Relaxed structures: P4/nmm BaHCl(001) on P63/mmc MoSe2(0001)

6 cells of BaHCl(001) on 12 of MoSe2(0001), with [120] along [11-20]; the film is strained by +3.2% and −3.6% in the plane and +0.5% along its normal. The learned potential PET-MAD placed the film on the substrate, for up to three pairs of terminations. DFT then relaxed up to 6 Å on each side of the interface, with the rest of the substrate held and the rest of the film rigid, and the same atoms of each slab alone.

The strained slab of P4/nmm BaHCl(001) alone (36 Ba, 36 Cl and 36 H atoms), relaxed in r2SCAN+rVV10:
108
Lattice="-9.9299 0 0 3.31 -11.466 0 0 0 33.6" pbc="T T F"
Cl -0.646 -10.208 7.022
Cl -4.509 -8.296 7.021
Cl 1.56 -6.388 7.023
Cl -2.304 -4.474 7.02
Cl -6.164 -2.566 7.021
Cl -0.096 -0.653 7.021
Ba -3.68 -11.164 8.082
Ba 2.388 -9.254 8.084
Ba -1.474 -7.342 8.083
Ba -5.337 -5.431 8.083
Ba 0.731 -3.521 8.083
Ba -3.131 -1.61 8.083
H 1.284 -11.17 9.58
H -5.613 -10.212 9.589
H -2.577 -9.259 9.578
H 0.455 -8.3 9.59
H -6.44 -7.348 9.58
H -3.406 -6.389 9.59
H -0.371 -5.437 9.577
H -7.269 -4.48 9.59
H -4.233 -3.526 9.58
H -1.2 -2.569 9.59
H -8.094 -1.615 9.579
H -5.062 -0.656 9.589
Ba -0.645 -10.211 11.083
Ba -4.508 -8.299 11.084
Ba 1.56 -6.39 11.082
Ba -2.301 -4.478 11.083
Ba -6.163 -2.568 11.083
Ba -0.093 -0.657 11.083
Cl -3.68 -11.169 12.097
Cl 2.388 -9.258 12.097
Cl -1.473 -7.347 12.097
Cl -5.335 -5.436 12.097
Cl 0.733 -3.525 12.097
Cl -3.128 -1.614 12.097
Cl -0.642 -10.213 14.283
Cl -4.504 -8.302 14.283
Cl 1.564 -6.391 14.283
Cl -2.297 -4.48 14.283
Cl -6.159 -2.569 14.283
Cl -0.091 -0.658 14.283
Ba -3.678 -11.169 15.302
Ba 2.39 -9.258 15.302
Ba -1.472 -7.348 15.302
Ba -5.333 -5.436 15.302
Ba 0.735 -3.525 15.302
Ba -3.127 -1.614 15.302
H 1.283 -11.166 16.797
H -5.608 -10.215 16.809
H -2.578 -9.255 16.797
H 0.46 -8.304 16.809
H -6.44 -7.344 16.797
H -3.401 -6.393 16.809
H -0.372 -5.433 16.797
H -7.263 -4.482 16.809
H -4.233 -3.522 16.797
H -1.195 -2.571 16.809
H -8.095 -1.611 16.797
H -5.056 -0.66 16.809
Ba -0.647 -10.213 18.304
Ba -4.508 -8.302 18.304
Ba 1.56 -6.391 18.304
Ba -2.302 -4.48 18.304
Ba -6.163 -2.569 18.304
Ba -0.095 -0.658 18.304
Cl -3.68 -11.169 19.323
Cl 2.388 -9.258 19.323
Cl -1.473 -7.347 19.323
Cl -5.335 -5.436 19.323
Cl 0.733 -3.525 19.323
Cl -3.128 -1.614 19.323
Cl -0.642 -10.213 21.509
Cl -4.504 -8.302 21.509
Cl 1.564 -6.391 21.509
Cl -2.297 -4.48 21.509
Cl -6.159 -2.569 21.509
Cl -0.091 -0.658 21.509
Ba -3.686 -11.17 22.523
Ba 2.382 -9.259 22.523
Ba -1.479 -7.348 22.523
Ba -5.341 -5.437 22.523
Ba 0.727 -3.526 22.523
Ba -3.134 -1.615 22.523
H 1.279 -11.167 24.014
H -5.614 -10.216 24.025
H -2.583 -9.256 24.014
H 0.455 -8.305 24.025
H -6.444 -7.345 24.014
H -3.407 -6.394 24.025
H -0.376 -5.434 24.014
H -7.269 -4.483 24.025
H -4.238 -3.523 24.014
H -1.2 -2.572 24.025
H -8.099 -1.612 24.014
H -5.062 -0.661 24.025
Ba -0.649 -10.209 25.518
Ba -4.51 -8.298 25.518
Ba 1.558 -6.387 25.518
Ba -2.304 -4.476 25.518
Ba -6.165 -2.565 25.518
Ba -0.097 -0.654 25.518
Cl -3.682 -11.163 26.58
Cl 2.387 -9.252 26.58
Cl -1.475 -7.341 26.58
Cl -5.337 -5.43 26.58
Cl 0.732 -3.519 26.58
Cl -3.13 -1.608 26.58
